Relaxed structures from a DFT study of these cases:
- N on O's site with added H near the interface of amorphous Al2O3 on amorphous InGaZnO4
- N on O's site near the interface of amorphous Al2O3 on amorphous InGaZnO4

They can include metastable forms and reference structures, such as a clean host or a free molecule. Learned potentials proposed many of the starting structures, and made any amorphous part.

A periodic cell (Al52Ga20In20NO157Zn20, charge +3, net moment 2 μB), relaxed in HSE06:
270
Lattice="11 0 0 0 11 0 0 0 25.6374" pbc="T T T"
O 7.503 9.371 0.152
O 0.437 10.07 0.251
In 2.554 3.894 0.42
Zn 3.418 0.598 0.678
O 5.79 7.108 0.681
In 9.438 9.53 0.722
Zn 6.336 10.666 0.821
O 5.731 3.101 1.118
Ga 5.645 5.2 1.053
In 3.687 7.5 1.054
O 1.515 7.82 1.12
O 9.123 4.272 1.243
O 3.805 5.367 1.213
In 0.231 6.214 1.236
Zn 10.718 3.1 1.519
O 10.866 1.18 1.612
O 2.895 2.212 1.647
O 3.497 9.837 1.556
Zn 1.605 9.665 1.869
O 0.841 4.502 2.254
O 8.604 7.528 2.326
O 5.928 0.184 2.599
Ga 6.01 2.066 2.575
O 8.916 10.343 2.604
N 9.712 7.2 2.697
O 6.412 5.288 2.829
Zn 8.156 4.218 2.966
O 4.431 7.657 3.058
Ga 10.388 0.318 3.166
O 7.69 2.261 3.198
Ga 2.887 2.035 3.463
O 0.518 9.747 3.478
In 4.326 9.805 3.535
O 1.286 6.791 3.637
O 4.715 2.535 3.846
O 2.91 0.301 3.991
Ga 1.431 4.897 3.965
Zn 5.034 4.585 4.09
In 6.264 7.168 4.081
Ga 0.007 8 4.068
In 7.49 10.628 4.175
O 1.699 3.01 4.419
Zn 3.125 7.08 4.461
O 9.276 4.098 4.571
O 3.261 5.132 4.575
O 6.049 9.224 4.603
O 10.219 1.231 4.711
Zn 8.428 2.3 5.021
O 8.002 6.944 5.123
Zn 1.768 10.169 5.073
O 3.185 8.848 5.21
O 6.273 3.99 5.503
Ga 5.477 2.33 5.627
Zn 10.948 3.063 5.575
O 6.793 1.06 5.688
O 0.808 4.974 5.782
O 10.724 8.168 5.801
O 8.677 10.129 5.825
O 5.199 6.661 5.921
In 8.262 5.098 6.046
In 2.66 4.059 6.392
O 3.907 2.254 6.542
In 8.751 8.226 6.72
In 4.767 8.504 6.692
Zn 0.285 6.508 6.822
O 0.995 10.701 6.77
In 9.962 0.425 6.857
O 9.369 2.48 6.851
Zn 2.416 1.074 7.215
O 1.223 2.683 7.212
O 4.583 10.52 7.18
O 9.434 6.293 7.44
Zn 5.615 5.433 7.458
O 1.707 7.516 7.628
In 6.627 10.898 7.636
O 6.923 8.75 7.71
O 3.985 4.45 7.924
O 7.394 4.524 7.85
Ga 0.939 9.155 7.888
O 8.506 0.397 8.418
O 6.068 1.912 8.492
In 8.062 2.628 8.541
Ga 4.382 2.717 8.544
O 10.192 8.963 8.49
O 4.307 8.337 8.791
O 3.312 1.176 9.002
In 0.305 3.103 9.025
Ga 3.992 10.228 8.976
Zn 8.52 5.586 9.079
O 2.119 9.768 9.232
O 0.014 1.054 9.344
O 5.913 6.141 9.336
Zn 2.479 7.456 9.381
O 9.47 3.852 9.62
In 6.298 8.197 9.691
O 5.704 10.417 9.811
Zn 1.712 0.433 10.09
O 1.769 3.989 10.073
Ga 10.043 7.963 10.09
O 8.325 7.165 10.223
In 9.436 0.239 10.425
O 4.55 3.423 10.362
O 0.504 6.941 10.405
Zn 6.07 1.282 10.513
Ga 4.769 5.289 10.47
O 7.963 1.759 10.606
O 3.282 6.448 10.767
Ga 2.91 3.047 11.244
O 9.786 9.398 11.283
O 2.138 1.44 11.633
In 1.226 5.413 11.655
In 9.129 3.038 11.757
O 3.373 9.357 11.874
Zn 7.543 6.402 12
Ga 4.216 7.542 12.024
O 5.89 8.497 11.969
O 5.452 5.953 12.109
O 5.222 1.249 12.23
O 10.947 3.733 12.267
O 10.105 1.057 12.383
Zn 4.965 10.36 12.369
O 8.097 4.657 12.461
O 2.858 4.274 12.566
Ga 0.879 1.255 12.95
Ga 9.794 8.964 13.081
O 8.284 7.832 13.247
Ga 2.252 9.111 13.323
O 0.513 8.28 13.442
Zn 4.367 4.912 13.497
O 3.228 7.35 13.535
Ga 5.957 2.028 13.682
O 7.832 2.203 13.736
O 0.609 5.615 13.686
Ga 6.66 8.485 13.796
O 1.455 10.757 13.857
O 5.886 3.821 14.042
Al 0.026 4.012 14.076
Al 7.72 4.115 14.096
O 6.213 10.229 14.08
O 0.776 2.411 14.338
O 9.495 10.039 14.546
Al 0.622 6.997 14.676
In 9.268 1.13 14.848
O 9.398 3.838 14.867
O 7.433 5.613 15.088
O 3.036 9.249 15.111
O 5.717 7.642 15.249
Al 3.6 7.53 15.341
O 5.316 1.484 15.371
O 4.105 5.715 15.374
O 10.161 7.273 15.601
Al 1.854 10.454 15.604
Al 6.147 10.956 15.684
O 3.025 3.397 15.79
O 1.943 6.788 15.78
Al 5.798 5.738 15.873
Al 9.787 9.018 15.995
Al 1.356 2.514 16.069
O 0.636 4.253 16.054
Al 2.419 5.052 16.069
Al 8.611 6.53 16.084
O 7.79 0.338 16.242
O 2.18 0.989 16.298
Al 4.568 2.79 16.393
O 8.162 8.302 16.358
O 0.402 9.692 16.387
O 10.475 1.892 16.519
Al 9.797 3.612 16.689
O 5.712 4.135 16.808
O 5.503 9.787 16.822
Al 6.489 8.259 16.943
O 8.053 2.834 17.249
O 8.927 5.18 17.224
O 3.938 7.69 17.284
O 6.658 6.424 17.393
Al 7.27 4.351 17.622
O 2.679 10.174 17.732
Al 7.867 1.181 17.792
O 2.475 5.219 17.837
Al 4.145 9.335 17.841
O 4.242 1.928 17.891
Al 2.586 1.044 18.126
O 1.501 2.58 18.053
Al 0.94 9.588 18.097
Al 2.706 6.885 18.303
O 10.3 3.544 18.534
Al 10.851 1.805 18.634
O 1.348 7.947 18.583
O 10.181 9.101 18.633
O 6.458 0.559 18.687
Al 1.155 4.302 18.658
O 6.732 8.521 18.73
O 9.279 0.843 18.788
O 0.818 0.219 18.856
O 0.134 5.734 19.064
Al 7.209 6.818 19.15
O 7.455 4.723 19.349
Al 9.449 5.06 19.275
Al 10.686 7.456 19.33
Al 5.04 1.497 19.423
O 8.937 6.833 19.365
O 4.542 9.362 19.631
Al 9.46 10.326 19.668
Al 6.367 9.982 19.794
O 3.334 0.862 19.874
O 3.509 6.734 19.887
O 1.989 4.207 20.291
O 5.882 2.816 20.408
O 5.968 6.405 20.36
O 0.426 1.946 20.469
O 7.974 10.166 20.529
Al 0.918 0.228 20.735
Al 6.107 4.638 20.722
Al 4.846 7.779 20.689
O 5.548 0.334 20.925
O 2.009 9.782 20.88
Al 3.706 10.436 20.949
Al 2.99 5.481 21.003
O 9.695 4.753 21.064
O 0.064 7.517 21.064
O 10.391 10.408 21.12
Al 1.357 3.021 21.435
O 6.192 8.768 21.478
Al 6.489 1.678 21.683
O 4.402 4.607 21.686
Al 0.126 5.797 21.821
Al 1.651 8.177 21.761
O 3.628 8.292 21.959
O 1.9 6.341 22.063
Al 7.626 9.517 22.118
O 8.181 2.143 22.166
Al 8.718 3.885 22.218
O 7.128 4.721 22.244
O 2.732 2.397 22.406
O 0.941 0.469 22.584
O 0.623 4.075 22.581
O 3.817 10.891 22.791
Al 4.146 3.311 22.866
Al 10.62 10.201 22.869
O 9.087 9.025 23.017
O 7.083 0.005 23.108
O 5.556 2.221 23.112
Al 2.437 0.873 23.285
O 0.773 8.854 23.319
O 10.325 6.069 23.384
Al 6.633 5.72 23.614
Al 4.172 8 23.582
Al 8.355 1.201 23.714
O 5.207 6.633 23.668
Al 5.343 10.841 23.69
Al 9.454 7.468 23.843
O 9.251 3.824 23.923
O 9.863 0.386 24.23
Al 0.001 4.303 24.183
O 7.747 7.023 24.159
O 5.401 9.155 24.253
O 4.049 3.408 24.629
O 2.9 8.101 24.759
O 2.079 0.818 24.965
Al 5.648 2.537 25.023
O 6.617 4.615 25.041
Al 1.143 8.486 25.035
O 7.514 2.012 25.054
Al 6.554 8.028 25.054
O 0.302 2.774 25.238
O 5.174 0.726 25.266
O 1.085 5.214 25.274
Al 0.34 0.958 25.435
Ga 8.212 3.701 25.432
O 10.277 7.795 25.421

A periodic cell (Al52Ga20In20NO157Zn20, charge +2, net moment 1 μB), relaxed in HSE06:
270
Lattice="11 0 0 0 11 0 0 0 25.6374" pbc="T T T"
O 7.524 9.445 0.164
O 0.339 10.031 0.3
In 2.522 3.927 0.469
O 5.751 7.122 0.632
Zn 3.387 0.579 0.687
Zn 6.464 10.835 0.81
In 9.406 9.274 0.941
Ga 5.641 5.223 1.041
O 5.731 3.124 1.102
In 3.651 7.515 1.061
O 1.492 7.786 1.114
O 9.137 4.256 1.233
O 3.807 5.382 1.229
In 0.123 6.196 1.264
Zn 10.746 3.105 1.525
O 10.909 1.197 1.646
O 3.446 9.835 1.586
O 2.915 2.209 1.651
Zn 1.553 9.615 1.875
O 0.919 4.484 2.245
O 8.583 7.591 2.266
O 5.93 0.238 2.589
Ga 6.001 2.123 2.584
N 9.8 7.259 2.616
O 8.909 10.414 2.651
O 6.427 5.324 2.816
Zn 8.176 4.269 2.954
O 4.467 7.68 3.054
Ga 10.425 0.331 3.18
O 7.687 2.324 3.186
Ga 2.892 2.045 3.468
O 0.51 9.756 3.507
In 4.335 9.829 3.527
O 1.286 6.817 3.717
O 4.711 2.6 3.846
Ga 1.453 4.93 3.964
In 6.368 7.23 4.009
O 2.945 0.329 4.054
Zn 5.056 4.675 4.116
Ga 10.878 7.961 4.056
In 7.498 10.668 4.165
O 1.721 3.029 4.441
Zn 3.131 7.12 4.446
O 9.289 4.126 4.57
O 3.274 5.167 4.602
O 6.072 9.259 4.596
O 10.217 1.234 4.736
Zn 8.446 2.332 5.002
O 8.057 6.979 5.138
Zn 1.762 10.131 5.054
O 3.229 8.871 5.23
O 6.283 4.03 5.518
O 6.804 1.124 5.637
Ga 5.476 2.376 5.604
Zn 10.958 3.086 5.573
O 0.811 4.974 5.792
O 10.736 8.231 5.82
O 5.286 6.676 5.886
O 8.57 10.193 5.944
In 8.278 5.124 6.05
In 2.667 4.068 6.391
O 3.923 2.255 6.543
In 4.818 8.501 6.671
Zn 0.305 6.529 6.795
In 8.786 8.237 6.755
O 1.01 10.707 6.767
In 9.997 0.456 6.871
O 9.378 2.501 6.859
Zn 2.415 1.083 7.194
O 1.229 2.686 7.217
O 4.712 10.518 7.196
Zn 5.636 5.442 7.436
O 9.464 6.296 7.453
In 6.759 10.886 7.492
O 1.722 7.513 7.63
O 6.969 8.746 7.763
O 4.012 4.447 7.914
O 7.415 4.532 7.857
Ga 0.953 9.151 7.871
O 8.539 0.418 8.443
O 6.094 1.878 8.486
In 8.071 2.636 8.549
Ga 4.41 2.701 8.516
O 10.214 8.972 8.513
O 4.333 8.337 8.761
O 3.328 1.167 8.974
In 0.314 3.103 9.028
Ga 4.042 10.238 8.96
Zn 8.543 5.59 9.085
O 2.155 9.762 9.204
O 5.919 6.137 9.332
O 0.034 1.054 9.357
Zn 2.514 7.483 9.375
O 9.482 3.852 9.631
In 6.3 8.19 9.704
O 5.626 10.388 9.992
Zn 1.74 0.416 10.073
O 1.784 3.981 10.072
Ga 10.056 7.962 10.102
O 8.339 7.158 10.237
O 4.563 3.405 10.342
In 9.454 0.242 10.443
O 0.514 6.943 10.422
Zn 6.077 1.304 10.496
Ga 4.773 5.273 10.453
O 7.976 1.76 10.622
O 3.288 6.436 10.754
Ga 2.928 3.03 11.233
O 9.79 9.397 11.297
O 2.144 1.427 11.622
In 1.246 5.409 11.652
In 9.136 3.043 11.763
O 3.372 9.312 11.864
Zn 7.537 6.398 12.006
Ga 4.215 7.508 12.035
O 5.902 8.44 11.982
O 5.445 5.915 12.104
O 5.219 1.255 12.219
Zn 5.008 10.339 12.184
O 10.952 3.74 12.264
O 10.115 1.058 12.408
O 8.088 4.649 12.465
O 2.872 4.255 12.556
Ga 0.898 1.249 12.955
Ga 9.8 8.946 13.092
O 8.288 7.82 13.259
Ga 2.269 9.103 13.324
Zn 4.373 4.886 13.502
O 3.225 7.327 13.543
O 0.523 8.275 13.451
Ga 5.954 2.001 13.682
O 7.831 2.192 13.745
O 0.635 5.608 13.69
Ga 6.661 8.488 13.8
O 1.471 10.75 13.86
O 5.885 3.797 14.052
Al 0.036 4.011 14.074
Al 7.715 4.099 14.099
O 6.238 10.233 14.061
O 0.809 2.422 14.328
O 9.501 10.021 14.555
Al 0.634 6.99 14.682
In 9.264 1.107 14.84
O 9.404 3.843 14.858
O 7.426 5.601 15.086
O 3.041 9.234 15.114
O 5.715 7.633 15.248
Al 3.606 7.517 15.346
O 5.315 1.468 15.377
O 4.106 5.702 15.378
O 10.167 7.259 15.602
Al 1.865 10.443 15.611
Al 6.149 10.938 15.67
O 3.029 3.389 15.797
O 1.947 6.779 15.793
Al 5.797 5.727 15.878
Al 9.791 9.004 16.007
Al 1.357 2.508 16.067
O 0.638 4.247 16.06
Al 2.423 5.043 16.078
Al 8.612 6.515 16.075
O 7.789 0.321 16.241
O 2.179 0.983 16.299
Al 4.569 2.774 16.397
O 8.163 8.285 16.356
O 0.408 9.68 16.384
O 10.473 1.885 16.494
Al 9.792 3.6 16.68
O 5.708 4.123 16.812
O 5.501 9.774 16.812
Al 6.489 8.249 16.941
O 8.046 2.82 17.24
O 8.915 5.167 17.218
O 3.939 7.678 17.29
O 6.648 6.416 17.392
Al 7.265 4.336 17.625
O 2.679 10.164 17.722
Al 7.857 1.168 17.789
O 2.479 5.207 17.847
Al 4.147 9.326 17.841
O 4.235 1.919 17.897
Al 2.579 1.036 18.129
O 1.494 2.575 18.05
Al 0.94 9.58 18.096
Al 2.701 6.878 18.306
O 10.288 3.53 18.523
Al 10.846 1.799 18.639
O 1.34 7.938 18.572
O 10.173 9.094 18.618
O 6.447 0.549 18.681
Al 1.14 4.298 18.651
O 6.733 8.517 18.723
O 0.82 0.215 18.842
O 9.277 0.831 18.774
O 0.11 5.731 19.009
Al 7.197 6.811 19.149
O 7.447 4.716 19.347
Al 9.437 5.051 19.268
Al 10.677 7.444 19.317
Al 5.032 1.485 19.432
O 8.925 6.826 19.366
O 4.536 9.354 19.627
Al 9.451 10.317 19.663
Al 6.357 9.974 19.794
O 3.32 0.848 19.879
O 3.482 6.738 19.902
O 1.936 4.221 20.304
O 5.947 6.397 20.346
O 5.878 2.808 20.404
O 0.419 1.941 20.459
O 7.965 10.176 20.523
Al 0.922 0.221 20.724
Al 6.088 4.631 20.727
Al 4.832 7.772 20.701
O 5.536 0.332 20.923
O 1.997 9.764 20.855
O 9.698 4.726 21.046
Al 2.964 5.479 21.012
O 0.068 7.492 21.046
Al 3.694 10.415 20.96
O 10.393 10.402 21.103
Al 1.331 3.014 21.448
O 6.189 8.767 21.459
O 4.372 4.578 21.649
Al 6.463 1.681 21.7
Al 0.11 5.786 21.836
Al 1.635 8.179 21.767
O 3.621 8.322 21.962
O 1.89 6.341 22.091
Al 7.609 9.528 22.113
O 8.154 2.154 22.165
Al 8.705 3.899 22.223
O 7.121 4.745 22.244
O 2.709 2.404 22.424
O 0.955 0.466 22.55
O 0.602 4.069 22.6
O 3.812 10.902 22.796
Al 4.115 3.334 22.882
Al 10.608 10.219 22.863
O 9.072 9.037 22.984
O 7.053 0.016 23.106
O 5.542 2.271 23.118
Al 2.423 0.871 23.301
O 10.231 6.054 23.343
O 0.761 8.865 23.31
Al 6.593 5.75 23.611
O 5.092 6.524 23.554
Al 4.147 7.95 23.585
Al 8.353 1.211 23.71
Al 5.322 10.799 23.707
Al 9.41 7.48 23.81
O 9.232 3.779 23.931
O 7.682 7.081 24.142
O 9.877 0.426 24.166
Al 10.979 4.249 24.209
O 5.396 9.108 24.233
O 4.008 3.412 24.648
O 2.872 8.102 24.754
O 2.035 0.742 24.973
Al 5.607 2.536 25.017
O 6.624 4.647 25.041
Al 1.092 8.463 25.039
O 7.49 1.99 25.07
Al 6.585 8.107 25.117
O 0.298 2.736 25.245
O 5.152 0.721 25.259
O 1.014 5.207 25.294
Ga 8.187 3.689 25.443
O 10.265 7.773 25.352
Al 0.293 0.907 25.458

A periodic cell (Al52Ga20In20NO157Zn20, charge +2, net moment 1 μB), relaxed in HSE06:
270
Lattice="11 0 0 0 11 0 0 0 25.6374" pbc="T T T"
O 7.584 9.393 0.159
O 0.382 10.032 0.237
In 2.568 3.886 0.446
O 5.779 7.136 0.618
Zn 3.464 0.56 0.688
Zn 6.542 10.791 0.821
Ga 5.663 5.238 1.038
In 3.699 7.546 1.026
In 9.471 9.274 0.962
O 5.824 3.129 1.112
O 1.529 7.806 1.117
O 3.822 5.388 1.204
In 0.296 6.179 1.24
O 9.061 4.041 1.307
Zn 10.737 3.067 1.503
O 10.981 1.168 1.614
O 3.408 9.815 1.576
O 2.986 2.205 1.653
Zn 1.525 9.663 1.854
O 0.933 4.43 2.228
O 9.396 6.561 2.181
O 5.716 0.272 2.434
O 8.813 10.545 2.547
Ga 5.987 2.1 2.585
N 9.571 7.814 2.59
O 6.398 5.412 2.825
Zn 8.313 4.91 2.894
Ga 10.352 0.351 3.124
O 4.394 7.68 3.064
O 7.546 1.892 3.489
Ga 2.929 2.053 3.464
O 0.449 9.786 3.471
In 4.295 9.865 3.511
O 1.039 6.74 3.605
O 4.731 2.63 3.876
Zn 5.019 4.665 4.045
Ga 1.378 4.873 3.982
O 2.93 0.357 4.091
Ga 10.786 8.047 4.067
Zn 2.911 7.133 4.209
In 7.451 10.83 4.192
In 6.12 7.313 4.307
O 1.768 3.031 4.461
O 9.262 4.32 4.458
O 6.057 9.368 4.463
O 3.229 5.22 4.551
O 10.333 1.303 4.673
Zn 8.691 2.514 4.823
Zn 1.642 10.231 5.019
O 2.99 8.831 5.103
O 7.939 6.986 5.173
O 6.222 4.126 5.539
Ga 5.561 2.402 5.637
Zn 0.148 2.948 5.705
O 8.755 10.117 5.699
O 0.842 4.951 5.846
O 10.759 8.192 5.845
O 6.638 0.976 5.894
In 8.272 5.129 6.063
O 5.092 6.805 6.114
In 2.74 4.078 6.384
O 3.988 2.303 6.585
In 8.748 8.276 6.744
In 9.891 0.449 6.787
O 9.395 2.549 6.759
Zn 0.343 6.551 6.787
O 0.965 10.746 6.777
In 3.96 8.313 6.912
Zn 2.638 0.939 7.164
O 1.361 2.633 7.266
O 4.249 10.403 7.287
O 9.484 6.31 7.44
Zn 5.633 5.454 7.471
O 1.857 7.637 7.606
In 6.446 10.854 7.679
O 7.418 4.521 7.862
O 7.054 8.841 7.863
Ga 0.902 9.224 7.875
O 3.984 4.491 7.981
O 8.465 0.436 8.367
In 8.058 2.598 8.494
O 10.195 8.952 8.506
O 6.04 1.922 8.561
Ga 4.362 2.738 8.573
In 0.345 3.1 9.005
O 4.233 8.336 9.029
O 3.3 1.192 9.083
Zn 8.584 5.56 9.07
Ga 3.917 10.227 9.165
O 2.012 9.76 9.323
O 10.961 1.083 9.371
O 5.91 6.143 9.351
O 9.491 3.815 9.586
Zn 2.315 7.588 9.589
In 6.305 8.185 9.691
O 5.672 10.454 9.845
Zn 1.648 0.494 10.08
O 1.781 3.975 10.103
Ga 10.025 7.962 10.098
O 8.358 7.108 10.241
In 9.385 0.224 10.392
O 4.546 3.431 10.398
Ga 4.733 5.298 10.449
O 0.518 6.963 10.405
Zn 6.044 1.348 10.532
O 7.959 1.753 10.614
O 3.232 6.418 10.816
Ga 2.918 3.021 11.278
O 9.764 9.401 11.281
O 2.135 1.42 11.658
In 9.149 3.024 11.733
In 1.258 5.395 11.668
O 3.386 9.354 11.86
Zn 7.543 6.374 11.992
Ga 4.231 7.532 12.021
O 5.904 8.493 11.966
O 5.447 5.95 12.098
O 5.205 1.253 12.25
O 10.952 3.731 12.263
O 10.092 1.043 12.424
O 8.098 4.629 12.447
Zn 4.997 10.354 12.359
O 2.854 4.233 12.613
Ga 0.875 1.234 12.967
Ga 9.799 8.955 13.081
O 8.294 7.814 13.238
Ga 2.27 9.111 13.323
O 0.524 8.274 13.425
Zn 4.378 4.903 13.488
O 3.239 7.355 13.531
Ga 5.954 2.026 13.697
O 7.823 2.193 13.746
O 0.603 5.617 13.674
Ga 6.676 8.472 13.793
O 1.466 10.742 13.872
O 5.893 3.821 14.046
Al 0.04 4.006 14.073
Al 7.733 4.096 14.087
O 6.23 10.22 14.073
O 0.807 2.416 14.33
O 9.504 10.017 14.549
Al 0.632 6.996 14.669
In 9.278 1.112 14.819
O 9.41 3.827 14.854
O 7.445 5.602 15.07
O 3.061 9.242 15.107
O 5.727 7.628 15.236
Al 3.616 7.52 15.338
O 5.322 1.469 15.382
O 4.116 5.707 15.367
O 10.173 7.262 15.598
Al 1.879 10.441 15.62
Al 6.162 10.943 15.681
O 3.04 3.389 15.794
O 1.955 6.779 15.765
Al 5.812 5.716 15.858
O 0.649 4.248 16.04
Al 9.799 9.006 16.004
Al 1.369 2.506 16.063
Al 2.431 5.043 16.065
Al 8.62 6.515 16.074
O 7.806 0.321 16.23
O 2.197 0.984 16.294
O 8.17 8.286 16.347
Al 4.574 2.775 16.403
O 0.42 9.674 16.38
O 10.486 1.88 16.492
Al 9.801 3.592 16.676
O 5.72 4.12 16.803
O 5.513 9.768 16.807
Al 6.499 8.241 16.933
O 8.059 2.816 17.235
O 8.93 5.161 17.207
O 3.95 7.674 17.279
O 6.667 6.408 17.376
Al 7.279 4.332 17.617
O 2.692 10.157 17.708
Al 7.877 1.163 17.782
O 2.488 5.207 17.832
Al 4.16 9.32 17.836
O 4.247 1.916 17.9
O 1.51 2.574 18.041
Al 2.592 1.032 18.126
Al 0.955 9.572 18.092
Al 2.721 6.871 18.303
O 10.303 3.525 18.516
Al 10.863 1.794 18.631
Al 1.161 4.292 18.65
O 1.357 7.928 18.562
O 10.192 9.088 18.613
O 6.465 0.539 18.666
O 6.745 8.504 18.713
O 0.839 0.211 18.83
O 9.296 0.827 18.768
O 0.131 5.72 19.015
Al 7.216 6.8 19.139
O 7.466 4.713 19.336
Al 9.454 5.042 19.264
O 8.944 6.819 19.349
Al 10.694 7.436 19.311
Al 5.052 1.474 19.429
O 4.555 9.345 19.617
Al 9.477 10.315 19.656
Al 6.379 9.963 19.787
O 3.336 0.835 19.875
O 3.509 6.725 19.89
O 1.973 4.205 20.293
O 5.97 6.386 20.339
O 0.448 1.934 20.448
O 5.903 2.799 20.392
O 7.99 10.158 20.508
Al 0.953 0.214 20.714
Al 6.114 4.621 20.723
Al 4.859 7.761 20.69
O 2.015 9.747 20.831
O 5.563 0.324 20.907
O 9.71 4.722 21.039
Al 2.993 5.466 21.005
O 0.083 7.483 21.038
Al 3.712 10.397 20.953
O 10.418 10.407 21.095
Al 1.366 3 21.438
O 6.215 8.757 21.445
O 4.403 4.571 21.647
Al 6.495 1.67 21.684
Al 0.131 5.771 21.819
Al 1.655 8.167 21.751
O 3.644 8.313 21.945
O 8.186 2.146 22.149
O 1.911 6.329 22.072
Al 7.645 9.507 22.101
Al 8.732 3.89 22.228
O 7.145 4.732 22.239
O 2.745 2.403 22.422
O 1 0.456 22.54
O 0.615 4.05 22.577
O 3.843 10.887 22.779
Al 4.158 3.322 22.878
Al 10.639 10.213 22.852
O 9.11 9.018 22.973
O 5.574 2.25 23.102
O 7.089 10.997 23.081
Al 2.466 0.867 23.294
O 10.265 6.029 23.335
O 0.796 8.86 23.282
O 5.132 6.527 23.543
Al 6.628 5.74 23.605
Al 4.178 7.947 23.567
Al 8.383 1.193 23.687
Al 5.358 10.795 23.689
Al 9.459 7.464 23.812
O 9.247 3.773 23.942
O 9.914 0.426 24.135
O 7.724 7.067 24.128
Al 0.004 4.24 24.189
O 5.428 9.102 24.214
O 4.064 3.392 24.648
O 2.897 8.094 24.733
O 2.095 0.764 24.971
O 7.503 1.955 25.038
Al 5.643 2.495 25.02
O 6.654 4.66 25.045
Al 1.119 8.47 25.014
Al 6.62 8.098 25.086
O 5.19 0.699 25.236
O 0.33 2.733 25.225
O 1.09 5.177 25.253
O 10.347 7.74 25.336
Al 0.342 0.904 25.427
Ga 8.179 3.646 25.447
